Relaxed structures from a DFT study of an ordered monolayer of the thiol C11H24OS (R-SH → RS* + H*, R = 11-hydroxyundecyl, H* on a surface anion) on bare Cu2O(111)

They can include metastable forms, forms that only their symmetry keeps from distorting, and reference structures, such as a clean host or a free molecule. Many lattices were held, and may come from another functional. Learned potentials proposed many of the starting structures, and made any amorphous part.

A slab (33 C, 32 Cu, 72 H, 19 O and 3 S atoms), relaxed in rev-vdW-DF2 with the first 24 atoms held:
159
Lattice="0 10.3618 0 -5.9824 0 0 0 0 42" pbc="T T F"
O -2.482 1.739 1
O -5.474 6.92 1
Cu -1.04 2.603 1.627
Cu -4.031 7.784 1.627
Cu -2.604 0.077 1.687
Cu -3.858 2.662 1.716
Cu -5.595 5.258 1.687
Cu -0.867 7.843 1.716
O -5.477 3.472 2.111
O -2.486 8.653 2.111
Cu -2.011 4.684 2.224
Cu -5.002 9.865 2.224
O -0.15 0.395 3.472
O -3.141 5.576 3.472
Cu -5.933 3.676 3.914
Cu -2.941 8.857 3.914
Cu -4.649 1.229 4.211
Cu -1.657 1.218 4.158
Cu -4.649 6.399 4.158
Cu -1.658 6.41 4.211
Cu -3.211 3.872 4.253
Cu -0.219 9.053 4.253
O -3.14 2.11 4.836
O -0.149 7.291 4.836
O -0.259 3.836 5.762
O -3.198 9.028 5.769
Cu -4.713 4.693 6.42
Cu -1.776 4.696 6.441
Cu -3.235 7.289 6.45
Cu -0.226 2.111 6.517
Cu -1.697 9.91 6.458
Cu -4.679 9.864 6.551
Cu -3.195 2.05 6.702
Cu -0.189 7.318 6.694
O -0.206 0.361 7.236
O -3.252 5.577 7.189
O -3.244 2.039 8.577
O -0.221 7.333 8.567
Cu -4.736 3.18 8.715
Cu -1.675 3.161 8.686
H -0.225 6.374 8.831
Cu -4.448 8.046 8.785
Cu -3.071 0.188 8.874
H -1.923 8.355 8.878
Cu -0.323 0.914 9.031
O -0.18 4.389 9.084
Cu -3.127 5.333 9.061
O -2.724 8.738 9.325
H -0.287 4.422 10.063
Cu -3.206 7.215 10.876
S -0.358 1.75 11.026
S -2.559 5.148 11.141
Cu -5.057 10.359 11.093
H -2.726 1.458 11.405
H -4.91 4.767 11.633
C -1.832 1.091 11.942
H -1.835 10.353 11.88
H -3.917 3.342 12
H -0.761 8.075 11.993
C -3.972 4.438 12.107
S -4.352 8.609 12.121
H -5.799 6.741 12.676
C -5.931 7.834 12.7
C -1.826 1.567 13.39
H -1.829 2.672 13.416
H -3.96 1.296 13.634
C -3.958 4.851 13.575
H -3.934 5.954 13.648
H -0.119 4.618 13.775
H -0.885 1.249 13.879
H -3.03 4.493 14.06
C -0.248 8.32 14.113
H -0.37 9.42 14.102
H -3.003 10.263 14.103
C -3.026 1.005 14.156
H -2.382 7.925 14.177
H -5.178 3.193 14.254
C -5.184 4.298 14.31
H -1.377 6.568 14.705
H -5.342 8.125 14.744
C -1.473 7.669 14.754
C -3.108 1.438 15.617
H -3.165 2.541 15.684
H -5.236 1.088 15.788
C -5.276 4.734 15.773
H -5.306 5.839 15.829
H -1.432 4.459 15.957
H -2.175 1.151 16.143
C -1.634 8.103 16.21
C -4.308 0.815 16.331
H -4.355 4.431 16.309
H -1.723 9.207 16.258
H -4.239 10.073 16.264
H -0.48 3.047 16.426
H -3.76 7.738 16.384
C -0.511 4.152 16.492
H -0.707 7.855 16.767
H -2.752 6.365 16.852
C -2.827 7.468 16.918
C -4.442 1.226 17.796
H -0.59 0.871 17.935
H -4.51 2.329 17.867
C -0.619 4.569 17.959
H -0.666 5.672 18.027
H -2.754 4.261 18.147
H -3.52 0.946 18.342
C -2.94 7.885 18.383
H -3.011 8.989 18.446
H -5.58 9.854 18.415
C -5.651 0.596 18.487
H -5.676 4.274 18.493
H -1.782 2.859 18.601
H -5.065 7.535 18.596
C -1.826 3.963 18.676
H -2.002 7.616 18.91
H -4.06 6.156 19.053
C -4.126 7.259 19.115
C -5.801 0.998 19.953
H -5.875 2.099 20.032
H -1.95 0.656 20.089
C -1.931 4.37 20.146
H -1.986 5.473 20.218
H -4.059 4.03 20.325
H -4.883 0.718 20.506
H -0.963 9.613 20.496
C -1.029 0.35 20.625
C -4.206 7.692 20.576
H -4.254 8.798 20.623
H -1.001 4.081 20.674
H -3.067 2.651 20.805
H -0.346 7.36 20.815
C -3.131 3.754 20.865
H -3.264 7.414 21.089
C -5.39 7.11 21.348
H -5.33 6.005 21.353
C -1.168 0.668 22.114
H -1.27 1.757 22.274
C -3.248 4.19 22.326
H -3.305 0.39 22.354
H -5.349 3.672 22.414
H -3.36 5.288 22.382
H -2.362 9.25 22.399
H -0.251 0.362 22.651
H -5.521 8.75 22.746
C -2.365 10.306 22.733
C -5.465 7.648 22.779
H -2.324 3.943 22.879
H -1.602 7.202 22.946
C -4.433 3.551 23.031
H -4.261 2.467 23.166
H -4.538 7.397 23.328
C -0.686 7.127 23.555
H -0.546 6.067 23.831
O -2.411 0.02 24.155
O -4.606 4.196 24.304
H -1.879 9.63 24.504
O -0.966 7.916 24.734
H -5.131 3.614 24.881
H -0.205 7.847 25.341

A slab (33 C, 32 Cu, 72 H, 19 O and 3 S atoms), relaxed in rev-vdW-DF2 with the first 24 atoms held:
159
Lattice="0 10.3618 0 -5.9824 0 0 0 0 42" pbc="T T F"
O -2.482 1.739 1
O -5.474 6.92 1
Cu -1.04 2.603 1.627
Cu -4.031 7.784 1.627
Cu -2.604 0.077 1.687
Cu -3.858 2.662 1.716
Cu -5.595 5.258 1.687
Cu -0.867 7.843 1.716
O -5.477 3.472 2.111
O -2.486 8.653 2.111
Cu -2.011 4.684 2.224
Cu -5.002 9.865 2.224
O -0.15 0.395 3.472
O -3.141 5.576 3.472
Cu -5.933 3.676 3.914
Cu -2.941 8.857 3.914
Cu -4.649 1.229 4.211
Cu -1.657 1.218 4.158
Cu -4.649 6.399 4.158
Cu -1.658 6.41 4.211
Cu -3.211 3.872 4.253
Cu -0.219 9.053 4.253
O -3.14 2.11 4.836
O -0.149 7.291 4.836
O -0.283 3.842 5.751
O -3.202 9.056 5.761
Cu -4.715 4.705 6.359
Cu -1.81 4.705 6.412
Cu -1.705 9.938 6.449
Cu -0.235 2.117 6.505
Cu -3.253 7.326 6.451
Cu -4.678 9.896 6.544
Cu -3.185 2.073 6.71
Cu -0.221 7.359 6.702
O -0.211 0.375 7.224
O -3.277 5.607 7.153
H -0.172 4.978 8.188
O -3.251 2.068 8.586
O -0.289 7.593 8.567
Cu -4.755 3.173 8.708
Cu -1.693 3.192 8.811
Cu -4.471 8.229 8.778
Cu -3.08 0.227 8.88
H -1.903 8.441 8.896
Cu -0.385 0.942 9.01
O -0.18 4.405 8.992
Cu -3.172 5.329 9.021
H -0.369 6.756 9.078
O -2.717 8.796 9.35
Cu -3.298 7.168 10.811
Cu -5.182 0.031 11.037
S -0.494 1.788 11.005
S -2.681 5.089 11.108
H -2.868 1.443 11.309
H -5.083 4.751 11.448
H -0.928 8.087 11.786
H -1.962 10.357 11.817
C -1.984 1.095 11.876
H -4.124 3.333 11.906
C -4.178 4.432 11.988
S -4.517 8.579 11.97
H -0.021 6.731 12.483
C -0.135 7.826 12.509
C -2.041 1.577 13.321
H -2.049 2.683 13.34
H -4.184 1.309 13.482
C -4.216 4.861 13.451
H -4.189 5.964 13.517
H -0.384 4.644 13.601
H -1.121 1.265 13.85
H -2.593 7.943 13.933
C -0.455 8.317 13.915
H -0.559 9.419 13.901
C -3.271 1.017 14.04
H -3.306 4.504 13.971
H -3.247 10.274 13.995
H -5.464 3.215 14.107
C -5.464 4.32 14.159
H -1.615 6.584 14.501
C -1.701 7.687 14.534
H -5.563 8.11 14.562
C -3.405 1.464 15.494
H -3.457 2.568 15.548
H -5.541 1.138 15.606
C -5.58 4.763 15.619
H -5.596 5.868 15.672
H -1.742 4.516 15.765
C -1.893 8.144 15.979
H -1.97 9.249 16.008
H -2.494 1.176 16.056
H -4.026 7.809 16.098
H -4.574 10.115 16.12
C -4.632 0.858 16.176
H -4.673 4.449 16.172
H -0.818 3.094 16.258
C -0.836 4.199 16.318
H -3.05 6.428 16.607
H -0.985 7.893 16.564
C -3.113 7.532 16.66
C -4.8 1.285 17.633
H -0.954 0.96 17.733
H -4.856 2.389 17.691
C -0.964 4.624 17.782
H -0.997 5.729 17.844
H -3.105 4.345 17.932
C -3.259 7.967 18.116
H -3.893 1.001 18.204
H -3.32 9.072 18.166
H -5.973 9.932 18.241
C -0.047 0.675 18.304
H -0.052 4.32 18.332
H -5.392 7.642 18.279
H -2.16 2.934 18.413
C -2.192 4.038 18.48
H -2.338 7.694 18.67
H -4.413 6.256 18.771
C -4.469 7.36 18.823
C -0.219 1.09 19.765
H -0.274 2.193 19.834
H -2.359 0.789 19.862
C -2.319 4.457 19.945
H -2.361 5.561 20.009
H -4.453 4.14 20.084
H -5.3 0.797 20.337
C -4.58 7.805 20.279
H -4.623 8.911 20.317
H -1.407 9.729 20.291
C -1.453 0.467 20.416
H -1.402 4.16 20.492
H -0.727 7.487 20.469
H -3.486 2.756 20.599
C -3.54 3.86 20.646
H -3.652 7.524 20.815
H -5.731 6.128 21.034
C -5.785 7.233 21.024
C -1.615 0.791 21.901
H -3.762 0.565 22.123
H -1.7 1.882 22.059
H -5.787 3.794 22.146
C -3.685 4.314 22.099
H -3.795 5.413 22.14
H -2.859 9.401 22.147
H -5.949 8.876 22.418
C -2.836 0.089 22.498
H -0.715 0.469 22.457
C -5.892 7.774 22.452
H -2.034 7.343 22.577
H -2.772 4.071 22.674
C -4.886 3.685 22.787
H -4.716 2.603 22.944
H -4.977 7.524 23.022
C -1.128 7.248 23.198
H -0.999 6.18 23.452
O -2.892 0.138 23.922
O -5.093 4.351 24.044
H -2.357 9.743 24.255
O -1.42 8.01 24.392
H -5.624 3.772 24.62
H -0.67 7.915 25.009

A slab (33 C, 32 Cu, 72 H, 19 O and 3 S atoms), relaxed in rev-vdW-DF2 with the first 24 atoms held:
159
Lattice="0 10.3618 0 -5.9824 0 0 0 0 42" pbc="T T F"
O -2.482 1.739 1
O -5.474 6.92 1
Cu -1.04 2.603 1.627
Cu -4.031 7.784 1.627
Cu -2.604 0.077 1.687
Cu -3.858 2.662 1.716
Cu -5.595 5.258 1.687
Cu -0.867 7.843 1.716
O -5.477 3.472 2.111
O -2.486 8.653 2.111
Cu -2.011 4.684 2.224
Cu -5.002 9.865 2.224
O -0.15 0.395 3.472
O -3.141 5.576 3.472
Cu -5.933 3.676 3.914
Cu -2.941 8.857 3.914
Cu -4.649 1.229 4.211
Cu -1.657 1.218 4.158
Cu -4.649 6.399 4.158
Cu -1.658 6.41 4.211
Cu -3.211 3.872 4.253
Cu -0.219 9.053 4.253
O -3.14 2.11 4.836
O -0.149 7.291 4.836
O -0.242 3.898 5.761
O -3.237 8.988 5.764
Cu -0.259 2.165 6.418
Cu -4.736 9.882 6.407
Cu -1.722 9.865 6.413
Cu -4.73 4.748 6.488
Cu -1.728 4.724 6.535
Cu -3.221 7.281 6.547
Cu -3.231 2.143 6.704
Cu -0.22 7.298 6.697
O -0.238 0.435 7.077
O -3.236 5.545 7.261
O -3.326 2.173 8.59
O -0.282 7.342 8.564
H -4.109 2.724 8.845
Cu -0.137 5.492 8.809
Cu -1.887 8.342 8.812
Cu -4.753 8.408 8.809
Cu -0.412 0.216 8.913
Cu -1.663 2.994 8.944
H -3.337 0.018 8.961
Cu -3.041 5.881 9.101
O -5.929 3.681 9.347
O -3.32 9.473 9.348
H -5.767 3.691 10.318
S -0.683 0.434 11.009
S -2.97 6.48 11.135
H -1.009 8.441 11.158
Cu -2.359 1.756 11.329
H -0.55 6.2 11.433
Cu -5.038 1.654 11.655
H -1.437 4.694 11.785
C -1.453 5.789 11.923
H -4.522 9.122 11.895
C -0.708 9.186 11.91
S -3.692 3.198 12.233
C -5.358 8.865 12.574
H -1.53 9.262 12.638
H -5.296 7.77 12.695
C -1.452 6.126 13.414
H -1.502 7.222 13.543
H -5.29 5.87 13.633
H -5.142 0.268 13.839
H -2.382 5.737 13.872
C -5.184 9.523 13.943
H -1.37 2.658 13.97
C -3.506 3.002 14.068
H -0.253 4.473 14.141
H -3.034 9.345 14.135
C -0.236 5.58 14.165
H -2.314 1.214 14.369
H -3.522 4.04 14.435
H -4.404 2.503 14.462
C -2.24 2.303 14.553
H -3.93 7.915 14.645
H -0.099 9.312 14.558
C -3.943 9.021 14.68
C -0.169 6.06 15.617
H -0.133 7.166 15.637
H -4.022 5.785 15.85
C -2.024 2.594 16.041
H -5.875 2.202 16.085
H -1.104 5.782 16.144
C -3.859 9.479 16.135
H -3.821 0.222 16.182
H -1.944 3.69 16.177
H -4.989 4.39 16.346
C -4.953 5.496 16.379
H -1.727 9.17 16.354
H -0.884 0.829 16.592
H -2.925 2.29 16.609
C -0.797 1.929 16.664
H -4.792 9.189 16.66
H -2.709 7.783 16.824
C -2.661 8.888 16.879
C -4.848 5.941 17.836
H -4.8 7.046 17.89
H -2.714 5.629 17.978
C -0.615 2.347 18.124
H -0.52 3.449 18.173
H -4.471 1.965 18.284
C -2.575 9.319 18.343
H -2.527 0.062 18.402
H -5.768 5.651 18.381
H -3.679 4.233 18.462
C -3.629 5.337 18.533
H -0.444 9.005 18.576
H -1.538 2.104 18.687
H -5.483 0.608 18.789
C -5.401 1.711 18.83
H -3.512 9.033 18.862
H -1.432 7.611 19.019
C -1.383 8.715 19.087
H -1.337 5.444 20.05
C -3.473 5.738 19.998
H -3.437 6.841 20.083
C -5.278 2.17 20.282
H -5.218 3.276 20.303
H -3.154 1.839 20.463
H -2.268 4.029 20.545
C -2.225 5.132 20.636
H -4.368 5.421 20.565
C -1.318 9.128 20.559
H -1.253 10.23 20.633
H -0.226 1.912 20.826
H -5.17 8.818 20.902
H -4.133 0.49 21.047
C -4.076 1.596 21.03
H -2.271 8.849 21.052
H -0.189 7.388 21.174
C -0.156 8.482 21.317
H -5.839 5.382 22.01
C -2.018 5.513 22.102
H -2.049 6.612 22.218
H -1.787 2.11 22.424
H -4.046 3.241 22.422
C -3.943 2.139 22.456
H -0.66 3.877 22.497
C -0.688 4.972 22.615
H -2.84 5.118 22.724
C -0.204 8.776 22.808
H -5.926 9.829 23.013
H -4.784 1.785 23.082
C -2.6 1.798 23.104
H -2.493 0.703 23.227
H -1.227 8.599 23.195
O -5.258 7.893 23.496
O -0.45 5.238 24.003
H -0.047 6.135 24.058
H -4.979 8.324 24.324
C -2.38 2.493 24.45
H -2.736 3.538 24.391
O -0.996 2.468 24.833
H -0.659 3.389 24.805
H -2.972 1.995 25.239

A slab (32 Cu and 16 O atoms), relaxed in rev-vdW-DF2 with the first 24 atoms held:
48
Lattice="0 10.3618 0 -5.9824 0 0 0 0 42" pbc="T T F"
O -2.482 1.739 1
O -5.474 6.92 1
Cu -1.04 2.603 1.627
Cu -4.031 7.784 1.627
Cu -2.604 0.077 1.687
Cu -3.858 2.662 1.716
Cu -5.595 5.258 1.687
Cu -0.867 7.843 1.716
O -5.477 3.472 2.111
O -2.486 8.653 2.111
Cu -2.011 4.684 2.224
Cu -5.002 9.865 2.224
O -0.15 0.395 3.472
O -3.141 5.576 3.472
Cu -5.933 3.676 3.914
Cu -2.941 8.857 3.914
Cu -4.649 1.229 4.211
Cu -1.657 1.218 4.158
Cu -4.649 6.399 4.158
Cu -1.658 6.41 4.211
Cu -3.211 3.872 4.253
Cu -0.219 9.053 4.253
O -3.14 2.11 4.836
O -0.149 7.291 4.836
O -0.279 4.049 5.729
O -3.239 8.842 5.782
Cu -0.17 2.247 6.176
Cu -1.744 9.789 6.345
Cu -4.694 9.844 6.372
Cu -4.731 4.773 6.551
Cu -1.818 4.754 6.555
Cu -3.234 7.14 6.602
Cu -3.514 2.172 6.7
Cu -0.153 7.231 6.701
O -0.258 0.466 6.858
O -3.274 5.486 7.429
Cu -1.46 1.43 8.098
O -4.046 2.163 8.547
O -0.119 7.193 8.576
Cu -5.906 10.032 8.694
Cu -1.622 8.236 8.938
Cu -3.549 0.396 8.989
Cu -4.529 8.105 8.996
Cu -5.663 2.93 9.084
Cu -0.604 5.468 9.053
Cu -2.58 3.145 9.165
O -3.1 9.084 9.578
O -1.061 3.88 9.818

A slab (11 C, 16 Cu, 24 H, 9 O and 1 S atoms), relaxed in rev-vdW-DF2 with the first 12 atoms held:
61
Lattice="2.9912 -5.1809 0 2.9912 5.1809 0 0 0 42" pbc="T T F"
O 3.5 1.739 1
Cu 1.951 -2.578 1.627
Cu 3.378 0.077 1.687
Cu 2.124 2.662 1.716
O 3.496 -1.709 2.111
Cu 0.98 -0.497 2.224
O 2.842 -4.786 3.472
Cu 3.041 -1.505 3.914
Cu 1.334 1.229 4.211
Cu 4.325 1.218 4.158
Cu 2.772 3.872 4.253
O 2.842 2.11 4.836
O 2.737 -1.345 5.766
Cu 1.254 -0.449 6.447
Cu 2.76 -3.072 6.471
Cu 4.212 -0.471 6.519
Cu 2.809 2.23 6.695
O 5.739 0.382 7.178
O 2.662 2.382 8.539
Cu 2.457 0.502 8.739
Cu 4.002 -2.025 8.863
Cu 2.825 -4.616 9.052
O 2.404 -1.235 9.514
Cu 4.037 2.089 9.839
H 2.522 -1.061 10.473
S 2.546 -4.021 11.129
H 4.535 -1.061 11.226
C 4.853 -0.33 11.991
H 0.834 -1.166 12.319
H 3.966 -0.012 12.564
H 2.181 2.194 12.71
C 2.907 4.22 12.904
C 2.405 2.913 13.522
H 0.201 -0.243 13.696
H 4.432 -2.086 14.038
H 4.356 2.094 13.981
H 2.637 0.266 14.333
C 3.397 2.289 14.505
C 2.879 0.994 15.133
H 3.631 3.017 15.307
H 4.82 0.158 15.612
H 1.92 1.199 15.649
H 3.138 -1.68 15.913
C 3.854 0.352 16.12
C 3.33 -0.951 16.725
H 4.079 1.072 16.931
H 2.347 -0.764 17.2
H 2.274 3.439 17.279
H 3.524 -3.588 17.503
C 4.276 -1.573 17.752
C 3.76 -2.891 18.331
H 4.441 -0.857 18.579
H 2.724 1.444 18.753
H 2.81 -2.703 18.866
H 1.004 -0.389 18.995
C 1.768 1.621 19.279
C 1.26 0.292 19.824
H 1.99 2.305 20.122
H 0.336 0.447 20.417
O 2.244 -0.418 20.598
H 2.523 0.158 21.333

A slab (11 C, 16 Cu, 24 H, 9 O and 1 S atoms), relaxed in rev-vdW-DF2 with the first 12 atoms held:
61
Lattice="2.9912 -5.1809 0 2.9912 5.1809 0 0 0 42" pbc="T T F"
O 3.5 1.739 1
Cu 1.951 -2.578 1.627
Cu 3.378 0.077 1.687
Cu 2.124 2.662 1.716
O 3.496 -1.709 2.111
Cu 0.98 -0.497 2.224
O 2.842 -4.786 3.472
Cu 3.041 -1.505 3.914
Cu 1.334 1.229 4.211
Cu 4.325 1.218 4.158
Cu 2.772 3.872 4.253
O 2.842 2.11 4.836
O 2.736 -1.349 5.767
Cu 1.258 -0.445 6.446
Cu 2.76 -3.075 6.476
Cu 4.215 -0.473 6.506
Cu 2.803 2.238 6.693
O 5.737 0.376 7.176
O 2.673 2.415 8.538
Cu 2.45 0.548 8.758
Cu 4.034 -1.965 8.885
Cu 2.776 -4.713 9.058
O 2.412 -1.201 9.492
Cu 4.087 2.131 9.801
H 2.475 -1.056 10.461
S 2.605 -3.983 11.092
H 3.941 -0.52 11.563
H 3.21 3.557 11.793
C 4.752 -0.065 12.149
C 2.716 4.044 12.66
H 4.296 0.497 12.984
H 2.11 3.252 13.144
H 1.4 0.149 13.16
H 2.217 -2.216 13.346
C 0.776 -0.627 13.646
C 1.67 -1.745 14.186
H 0.265 -0.12 14.488
H 4.023 2.64 14.621
H 3.311 -0.479 14.821
H 4.085 -2.89 14.935
C 2.67 -1.278 15.245
C 3.554 -2.407 15.778
H 2.124 -0.81 16.086
H 2.91 -3.195 16.216
H 5.226 -1.169 16.377
H 2.981 1.613 16.522
C 4.573 -1.947 16.821
C 2.448 2.097 17.364
H 4.046 -1.45 17.657
H 1.798 1.317 17.806
H 1.089 -1.803 17.988
H 4.899 0.976 17.981
C 3.472 2.553 18.406
C 4.39 1.417 18.857
H 3.794 0.603 19.311
H 2.946 2.988 19.278
H 3.051 -2.485 19.412
C 2.462 -3.317 19.843
O 3.315 -4.447 20.12
H 1.031 1.022 20.723
H 1.995 -2.948 20.777

A slab (11 C, 16 Cu, 24 H, 9 O and 1 S atoms), relaxed in rev-vdW-DF2 with the first 12 atoms held:
61
Lattice="2.9912 -5.1809 0 2.9912 5.1809 0 0 0 42" pbc="T T F"
O 3.5 1.739 1
Cu 1.951 -2.578 1.627
Cu 3.378 0.077 1.687
Cu 2.124 2.662 1.716
O 3.496 -1.709 2.111
Cu 0.98 -0.497 2.224
O 2.842 -4.786 3.472
Cu 3.041 -1.505 3.914
Cu 1.334 1.229 4.211
Cu 4.325 1.218 4.158
Cu 2.772 3.872 4.253
O 2.842 2.11 4.836
O 2.753 -1.312 5.769
Cu 2.739 -3.025 6.522
Cu 1.248 -0.464 6.463
Cu 4.257 -0.463 6.486
Cu 2.686 2.061 6.689
O 2.764 -4.773 7.187
O 2.471 2.106 8.528
Cu 3.988 3.199 8.803
Cu 3.927 -2.081 8.867
Cu 2.706 -4.587 9.059
O 2.474 -1.099 9.637
Cu 3.351 0.903 9.797
H 2.432 -1.405 10.57
H 2.287 3.558 11.016
S 5.091 0.803 11.14
C 5.362 -0.89 11.838
H 3.42 4.273 12.185
H 3.375 -1.227 12.638
H 1.65 1.789 12.602
C 4.429 -1.277 12.978
C 1.761 2.484 13.457
H 4.518 -0.553 13.81
H 2.829 2.436 13.751
H 1.147 -0.112 14.202
H 2.818 -3.156 14.315
C 3.884 -3.184 14.616
C 1.263 0.58 15.06
H 2.34 0.551 15.322
H 3.982 -2.491 15.476
H 3.677 3.136 15.798
H 5.348 0.09 15.987
C 0.445 0.06 16.242
C 0.829 -1.361 16.659
H 1.912 -1.393 16.888
H 0.569 0.744 17.103
H 3.327 1.205 17.378
H 1.949 3.322 17.623
C 3.031 3.294 17.859
C 3.422 1.87 18.259
H 4.494 1.851 18.539
H 3.179 3.967 18.725
H 2.947 -0.751 18.865
H 1.51 1.323 19.125
C 2.579 1.312 19.407
C 2.963 -0.111 19.772
H 3.992 -0.138 20.18
H 2.678 1.956 20.299
O 2.018 -0.597 20.743
H 2.351 -1.437 21.109

A slab (16 Cu and 8 O atoms), relaxed in rev-vdW-DF2 with the first 12 atoms held:
24
Lattice="2.9912 -5.1809 0 2.9912 5.1809 0 0 0 42" pbc="T T F"
O 3.5 1.739 1
Cu 1.951 -2.578 1.627
Cu 3.378 0.077 1.687
Cu 2.124 2.662 1.716
O 3.496 -1.709 2.111
Cu 0.98 -0.497 2.224
O 2.842 -4.786 3.472
Cu 3.041 -1.505 3.914
Cu 1.334 1.229 4.211
Cu 4.325 1.218 4.158
Cu 2.772 3.872 4.253
O 2.842 2.11 4.836
O 2.801 -1.32 5.766
Cu 2.786 -3.082 6.395
Cu 1.311 -0.437 6.448
Cu 4.29 -0.459 6.501
Cu 2.992 2.238 6.696
O 2.804 -4.791 7.187
O 3.275 2.472 8.543
Cu 3.661 -3.935 8.659
Cu 1.889 -1.896 9.047
Cu 4.727 -1.833 9.107
Cu 3.158 0.687 9.055
O 3.279 -0.976 9.784
